Relaxed structures from a DFT study of iPrOH adsorbed on bare monoclinic WO3(001)

They can include metastable forms and reference structures, such as a clean host or a free molecule. Learned potentials proposed many of the starting structures, and made any amorphous part.

A slab (C3H8O97W32), relaxed in r2SCAN+rVV10 with the first 64 atoms held:
140
Lattice="10.4162 0 0 -0.0416 10.4161 0 0 0 37" pbc="T T F"
O 4.424 1.112 5
O 9.318 1.441 5.007
O 9.612 6.32 5
O 4.089 6.649 5.007
W 4.149 1.048 6.661
W 9.277 1.123 6.662
O 8.126 4.812 6.746
O 2.88 4.854 6.699
W 4.048 6.331 6.662
W 9.336 6.256 6.661
O 2.897 10.02 6.746
O 8.067 10.062 6.699
O 2.665 2.281 6.782
O 5.561 5.127 6.781
O 7.852 7.489 6.782
O 0.332 10.335 6.781
O 7.856 2.3 7.171
O 0.109 2.528 7.24
O 5.28 2.561 7.194
O 0.368 5.108 7.168
O 2.628 7.508 7.171
O 5.297 7.737 7.24
O 0.051 7.769 7.194
O 5.555 10.316 7.168
W 1.564 3.659 7.407
W 6.673 3.763 7.408
W 6.751 8.867 7.407
W 1.444 8.971 7.408
O 9.296 0.739 8.964
O 3.805 1.02 8.976
O 4.067 5.947 8.964
O 8.992 6.228 8.976
O 1.916 3.687 9.095
O 6.723 4.072 9.104
O 7.103 8.895 9.095
O 1.494 9.28 9.104
W 4.215 0.994 10.665
W 9.344 1.102 10.664
O 0.459 2.131 10.727
O 5.624 2.179 10.667
O 8.207 2.538 10.728
O 0.05 4.708 10.725
W 9.402 6.202 10.665
W 4.115 6.31 10.664
O 5.646 7.339 10.727
O 0.395 7.387 10.667
O 2.978 7.746 10.728
O 5.237 9.916 10.725
O 3.039 2.491 11.233
O 5.211 4.751 11.222
O 2.626 5.152 11.223
O 8.226 7.699 11.233
O -0.018 9.959 11.222
O 7.813 10.36 11.223
W 1.601 3.622 11.293
W 6.707 3.693 11.293
O 7.883 5.107 11.284
W 6.788 8.83 11.293
W 1.478 8.902 11.293
O 2.654 10.315 11.284
O 4.554 1.029 12.857
O 9.432 1.367 12.868
O 9.741 6.237 12.857
O 4.203 6.575 12.868
O 6.733 3.25 12.976
O 1.199 3.59 12.988
O 1.502 8.462 12.977
O 6.382 8.799 12.986
W 4.142 0.984 14.547
O 3.062 4.716 14.533
W 4.228 6.128 14.547
W 9.329 6.197 14.547
O 8.24 9.933 14.548
W 9.454 0.922 14.563
O 2.719 2.131 14.606
O 8.314 4.676 14.603
O 5.737 5.085 14.61
O 7.905 7.347 14.596
O 3.086 9.875 14.598
O 0.504 10.292 14.644
O 7.967 2.1 15.117
O 5.29 2.487 15.126
O 0.481 5.128 15.114
O 2.733 7.285 15.098
O 0.062 7.699 15.131
O 5.665 10.332 15.118
O 0.14 2.446 15.192
W 6.807 3.517 15.173
W 1.536 3.628 15.167
O 5.315 7.647 15.184
W 1.587 8.717 15.176
W 6.719 8.829 15.174
O 9.41 0.563 16.749
O 3.819 0.908 16.732
O 4.206 5.737 16.734
O 8.994 6.141 16.723
O 1.992 3.637 16.852
O 6.845 3.918 16.866
O 7.14 8.801 16.861
O 1.69 9.067 16.877
W 4.192 0.942 18.416
O 0.522 2.077 18.441
W 4.291 6.055 18.429
W 9.376 6.161 18.404
W 9.526 0.888 18.461
O 8.293 2.362 18.536
O 5.633 2.077 18.578
O 0.147 4.701 18.598
O 5.672 7.248 18.61
O 0.424 7.267 18.571
O 5.33 9.903 18.647
O 3.093 7.503 18.7
O 3.087 2.328 19.039
O 8.291 7.552 19.047
O 0.163 9.863 18.955
W 6.915 3.483 19.133
W 1.617 3.569 19.09
O 5.365 4.682 19.071
O 2.804 5.006 19.132
O 8.058 4.985 19.146
W 6.815 8.788 19.149
O 7.98 10.23 19.077
W 1.668 8.692 19.153
O 2.833 10.171 19.166
O 9.644 1.346 20.654
O 1.195 3.383 20.736
O 6.902 3.122 20.784
O 1.558 8.388 20.815
O 6.523 8.705 20.814
H 10.246 2.077 20.888
H 9.501 9.822 21.281
C 9.58 0.384 21.766
H 7.441 0.582 21.897
H 1.314 0.363 21.968
C 8.313 0.639 22.546
C 0.427 0.514 22.585
H 8.338 1.629 23.007
H 0.481 1.5 23.054
H 8.164 10.303 23.33
H 0.393 10.176 23.372

A slab (C3H8O97W32), relaxed in r2SCAN+rVV10 with the first 64 atoms held:
140
Lattice="10.4162 0 0 -0.0416 10.4161 0 0 0 37" pbc="T T F"
O 4.424 1.112 5
O 9.318 1.441 5.007
O 9.612 6.32 5
O 4.089 6.649 5.007
W 4.149 1.048 6.661
W 9.277 1.123 6.662
O 8.126 4.812 6.746
O 2.88 4.854 6.699
W 4.048 6.331 6.662
W 9.336 6.256 6.661
O 2.897 10.02 6.746
O 8.067 10.062 6.699
O 2.665 2.281 6.782
O 5.561 5.127 6.781
O 7.852 7.489 6.782
O 0.332 10.335 6.781
O 7.856 2.3 7.171
O 0.109 2.528 7.24
O 5.28 2.561 7.194
O 0.368 5.108 7.168
O 2.628 7.508 7.171
O 5.297 7.737 7.24
O 0.051 7.769 7.194
O 5.555 10.316 7.168
W 1.564 3.659 7.407
W 6.673 3.763 7.408
W 6.751 8.867 7.407
W 1.444 8.971 7.408
O 9.296 0.739 8.964
O 3.805 1.02 8.976
O 4.067 5.947 8.964
O 8.992 6.228 8.976
O 1.916 3.687 9.095
O 6.723 4.072 9.104
O 7.103 8.895 9.095
O 1.494 9.28 9.104
W 4.215 0.994 10.665
W 9.344 1.102 10.664
O 0.459 2.131 10.727
O 5.624 2.179 10.667
O 8.207 2.538 10.728
O 0.05 4.708 10.725
W 9.402 6.202 10.665
W 4.115 6.31 10.664
O 5.646 7.339 10.727
O 0.395 7.387 10.667
O 2.978 7.746 10.728
O 5.237 9.916 10.725
O 3.039 2.491 11.233
O 5.211 4.751 11.222
O 2.626 5.152 11.223
O 8.226 7.699 11.233
O -0.018 9.959 11.222
O 7.813 10.36 11.223
W 1.601 3.622 11.293
W 6.707 3.693 11.293
O 7.883 5.107 11.284
W 6.788 8.83 11.293
W 1.478 8.902 11.293
O 2.654 10.315 11.284
O 4.554 1.029 12.857
O 9.432 1.367 12.868
O 9.741 6.237 12.857
O 4.203 6.575 12.868
O 6.738 3.249 12.977
O 1.2 3.585 12.987
O 1.508 8.455 12.976
O 6.385 8.796 12.987
W 9.468 0.911 14.546
O 3.06 4.717 14.541
W 4.236 6.12 14.547
W 9.337 6.191 14.547
O 8.252 9.923 14.542
W 4.154 0.978 14.563
O 2.733 2.133 14.628
O 8.323 4.666 14.594
O 5.741 5.077 14.614
O 7.906 7.333 14.591
O 3.093 9.874 14.606
O 0.517 10.287 14.61
O 7.976 2.082 15.117
O 5.309 2.486 15.138
O 0.482 5.125 15.105
O 2.74 7.289 15.114
O 0.063 7.696 15.125
O 5.68 10.323 15.121
O 0.138 2.435 15.182
W 6.828 3.506 15.171
W 1.536 3.62 15.174
O 5.321 7.641 15.185
W 1.591 8.712 15.173
W 6.729 8.817 15.168
O 9.459 0.521 16.722
O 4.207 5.726 16.72
O 9.001 6.129 16.738
O 3.85 0.908 16.76
O 7.184 8.773 16.848
O 1.935 3.638 16.866
O 6.915 3.91 16.868
O 1.643 9.088 16.872
W 9.475 0.887 18.408
W 4.235 6.095 18.405
W 9.326 6.22 18.43
W 4.176 1.02 18.471
O 5.363 2.431 18.474
O 5.615 10.198 18.503
O 7.999 2.073 18.624
O 0.143 2.363 18.584
O 2.767 7.278 18.638
O 5.352 7.547 18.564
O 0.101 7.606 18.615
O 0.363 5.029 18.68
O 2.733 2.117 18.96
O 5.61 4.999 19.034
W 6.867 3.526 19.106
O 8.286 4.736 19.148
O 3.035 4.79 19.149
O 7.95 7.296 19.068
W 1.647 8.738 19.146
W 6.747 8.841 19.115
O 3.074 9.928 19.082
O 8.243 9.987 19.132
O 0.398 10.223 19.051
W 1.566 3.618 19.154
O 4.662 1.123 20.656
O 6.666 3.134 20.757
O 1.256 3.541 20.815
O 1.574 8.448 20.813
O 6.372 8.837 20.766
H 5.296 1.811 20.93
H 2.08 0.894 21.295
H 4.003 9.792 21.499
C 4.117 0.415 21.823
C 2.749 0.967 22.151
H 2.812 2.014 22.451
H 6.081 0.142 22.665
H 2.313 0.393 22.97
C 5.111 0.547 22.952
H 5.225 1.596 23.242
H 4.711 10.413 23.823

A slab (C3H8O97W32), relaxed in r2SCAN+rVV10 with the first 64 atoms held:
140
Lattice="10.4162 0 0 -0.0416 10.4161 0 0 0 37" pbc="T T F"
O 4.424 1.112 5
O 9.318 1.441 5.007
O 9.612 6.32 5
O 4.089 6.649 5.007
W 4.149 1.048 6.661
W 9.277 1.123 6.662
O 8.126 4.812 6.746
O 2.88 4.854 6.699
W 4.048 6.331 6.662
W 9.336 6.256 6.661
O 2.897 10.02 6.746
O 8.067 10.062 6.699
O 2.665 2.281 6.782
O 5.561 5.127 6.781
O 7.852 7.489 6.782
O 0.332 10.335 6.781
O 7.856 2.3 7.171
O 0.109 2.528 7.24
O 5.28 2.561 7.194
O 0.368 5.108 7.168
O 2.628 7.508 7.171
O 5.297 7.737 7.24
O 0.051 7.769 7.194
O 5.555 10.316 7.168
W 1.564 3.659 7.407
W 6.673 3.763 7.408
W 6.751 8.867 7.407
W 1.444 8.971 7.408
O 9.296 0.739 8.964
O 3.805 1.02 8.976
O 4.067 5.947 8.964
O 8.992 6.228 8.976
O 1.916 3.687 9.095
O 6.723 4.072 9.104
O 7.103 8.895 9.095
O 1.494 9.28 9.104
W 4.215 0.994 10.665
W 9.344 1.102 10.664
O 0.459 2.131 10.727
O 5.624 2.179 10.667
O 8.207 2.538 10.728
O 0.05 4.708 10.725
W 9.402 6.202 10.665
W 4.115 6.31 10.664
O 5.646 7.339 10.727
O 0.395 7.387 10.667
O 2.978 7.746 10.728
O 5.237 9.916 10.725
O 3.039 2.491 11.233
O 5.211 4.751 11.222
O 2.626 5.152 11.223
O 8.226 7.699 11.233
O -0.018 9.959 11.222
O 7.813 10.36 11.223
W 1.601 3.622 11.293
W 6.707 3.693 11.293
O 7.883 5.107 11.284
W 6.788 8.83 11.293
W 1.478 8.902 11.293
O 2.654 10.315 11.284
O 4.554 1.029 12.857
O 9.432 1.367 12.868
O 9.741 6.237 12.857
O 4.203 6.575 12.868
O 6.745 3.249 12.976
O 1.199 3.59 12.988
O 1.514 8.459 12.976
O 6.387 8.799 12.988
W 9.467 0.913 14.547
W 4.151 0.993 14.547
O 3.066 4.713 14.542
W 4.238 6.12 14.547
O 8.249 9.927 14.546
O 2.714 2.123 14.592
O 8.325 4.675 14.633
O 5.747 5.081 14.607
W 9.341 6.204 14.563
O 7.914 7.345 14.61
O 3.1 9.875 14.605
O 0.515 10.29 14.612
O 7.97 2.081 15.118
O 5.291 2.491 15.103
O 0.494 5.12 15.125
O 2.747 7.288 15.122
O 0.079 7.702 15.123
O 5.67 10.334 15.118
O 0.131 2.439 15.184
W 6.825 3.508 15.172
W 1.538 3.616 15.168
O 5.325 7.645 15.183
W 1.607 8.721 15.174
W 6.722 8.832 15.176
O 9.45 0.518 16.727
O 3.826 0.946 16.746
O 4.238 5.727 16.714
O 9.053 6.173 16.76
O 1.992 3.567 16.851
O 6.84 3.856 16.875
O 7.142 8.826 16.865
O 1.677 9.123 16.866
W 9.509 0.837 18.422
W 4.182 0.952 18.435
W 4.294 6.056 18.407
O 0.181 4.678 18.484
W 9.427 6.179 18.464
O 0.473 7.323 18.478
O 0.477 2.037 18.629
O 5.624 2.086 18.628
O 5.69 7.253 18.597
O 5.332 9.921 18.65
O 8.312 2.302 18.654
O 3.128 7.541 18.655
O 2.8 5.034 19.049
O 8.023 4.962 19.029
O 8.29 7.573 19.031
O 3.073 2.341 19.093
W 6.908 3.491 19.15
W 1.609 3.583 19.102
O 5.359 4.693 19.073
W 1.682 8.684 19.142
W 6.804 8.776 19.147
O 0.143 9.888 19.063
O 7.995 10.232 19.114
O 2.825 10.192 19.157
O 9.876 6.03 20.669
O 6.906 3.217 20.822
O 1.206 3.653 20.759
O 1.623 8.33 20.793
O 6.5 8.676 20.809
H 0.016 5.27 20.914
H 7.941 6.317 21.285
H 9.258 8.431 21.523
C 8.925 6.316 21.759
H 8.778 4.237 22.326
C 9.247 7.682 22.316
C 9.016 5.202 22.775
H 10.225 7.679 22.798
H 8.486 7.967 23.044
H 10.016 5.164 23.213
H 8.301 5.383 23.578

A slab (C3H8O97W32), relaxed in r2SCAN+rVV10 with the first 64 atoms held:
140
Lattice="10.4162 0 0 -0.0416 10.4161 0 0 0 37" pbc="T T F"
O 4.424 1.112 5
O 9.318 1.441 5.007
O 9.612 6.32 5
O 4.089 6.649 5.007
W 4.149 1.048 6.661
W 9.277 1.123 6.662
O 8.126 4.812 6.746
O 2.88 4.854 6.699
W 4.048 6.331 6.662
W 9.336 6.256 6.661
O 2.897 10.02 6.746
O 8.067 10.062 6.699
O 2.665 2.281 6.782
O 5.561 5.127 6.781
O 7.852 7.489 6.782
O 0.332 10.335 6.781
O 7.856 2.3 7.171
O 0.109 2.528 7.24
O 5.28 2.561 7.194
O 0.368 5.108 7.168
O 2.628 7.508 7.171
O 5.297 7.737 7.24
O 0.051 7.769 7.194
O 5.555 10.316 7.168
W 1.564 3.659 7.407
W 6.673 3.763 7.408
W 6.751 8.867 7.407
W 1.444 8.971 7.408
O 9.296 0.739 8.964
O 3.805 1.02 8.976
O 4.067 5.947 8.964
O 8.992 6.228 8.976
O 1.916 3.687 9.095
O 6.723 4.072 9.104
O 7.103 8.895 9.095
O 1.494 9.28 9.104
W 4.215 0.994 10.665
W 9.344 1.102 10.664
O 0.459 2.131 10.727
O 5.624 2.179 10.667
O 8.207 2.538 10.728
O 0.05 4.708 10.725
W 9.402 6.202 10.665
W 4.115 6.31 10.664
O 5.646 7.339 10.727
O 0.395 7.387 10.667
O 2.978 7.746 10.728
O 5.237 9.916 10.725
O 3.039 2.491 11.233
O 5.211 4.751 11.222
O 2.626 5.152 11.223
O 8.226 7.699 11.233
O -0.018 9.959 11.222
O 7.813 10.36 11.223
W 1.601 3.622 11.293
W 6.707 3.693 11.293
O 7.883 5.107 11.284
W 6.788 8.83 11.293
W 1.478 8.902 11.293
O 2.654 10.315 11.284
O 4.554 1.029 12.857
O 9.432 1.367 12.868
O 9.741 6.237 12.857
O 4.203 6.575 12.868
O 6.745 3.248 12.976
O 1.199 3.591 12.988
O 1.514 8.456 12.975
O 6.387 8.799 12.987
W 9.469 0.912 14.547
W 4.149 0.992 14.547
O 3.067 4.714 14.546
W 4.24 6.121 14.547
O 8.247 9.927 14.546
O 2.714 2.124 14.591
O 8.324 4.676 14.632
O 5.746 5.08 14.606
W 9.341 6.204 14.562
O 7.913 7.345 14.61
O 3.1 9.873 14.6
O 0.516 10.288 14.605
O 7.971 2.081 15.118
O 5.291 2.49 15.105
O 0.491 5.12 15.127
O 2.747 7.287 15.123
O 0.079 7.702 15.124
O 5.669 10.334 15.121
O 0.133 2.438 15.184
W 6.824 3.506 15.17
W 1.538 3.618 15.168
O 5.325 7.646 15.18
W 1.607 8.72 15.173
W 6.723 8.832 15.177
O 9.457 0.511 16.716
O 3.816 0.94 16.743
O 4.246 5.736 16.722
O 9.044 6.176 16.766
O 1.991 3.571 16.851
O 6.839 3.86 16.871
O 7.138 8.819 16.868
O 1.68 9.127 16.864
W 9.512 0.838 18.409
W 4.174 0.955 18.43
W 4.296 6.054 18.416
O 0.18 4.683 18.492
W 9.416 6.185 18.47
O 0.464 7.332 18.462
O 0.481 2.039 18.615
O 5.623 2.081 18.607
O 8.313 2.298 18.631
O 5.686 7.254 18.632
O 3.122 7.536 18.66
O 5.33 9.921 18.655
O 8.029 4.949 19.03
O 8.286 7.57 19.049
O 3.072 2.34 19.088
W 6.908 3.482 19.14
W 1.602 3.587 19.102
O 5.362 4.687 19.074
O 2.804 5.029 19.059
W 1.677 8.682 19.134
O 0.145 9.893 19.054
O 7.999 10.233 19.1
W 6.799 8.789 19.157
O 2.825 10.186 19.157
O 9.925 6.029 20.663
O 6.904 3.185 20.807
O 1.2 3.634 20.759
O 1.596 8.333 20.787
O 6.516 8.719 20.824
H 10.365 5.203 20.929
H 7.308 6.155 21.265
H 9.225 7.719 21.534
C 9.324 6.675 21.838
C 7.97 6.068 22.125
H 8.066 5.012 22.384
H 0.844 6.978 22.734
C 10.295 6.542 22.988
H 7.506 6.593 22.961
H 0.015 5.489 23.252
H 9.898 7.055 23.864
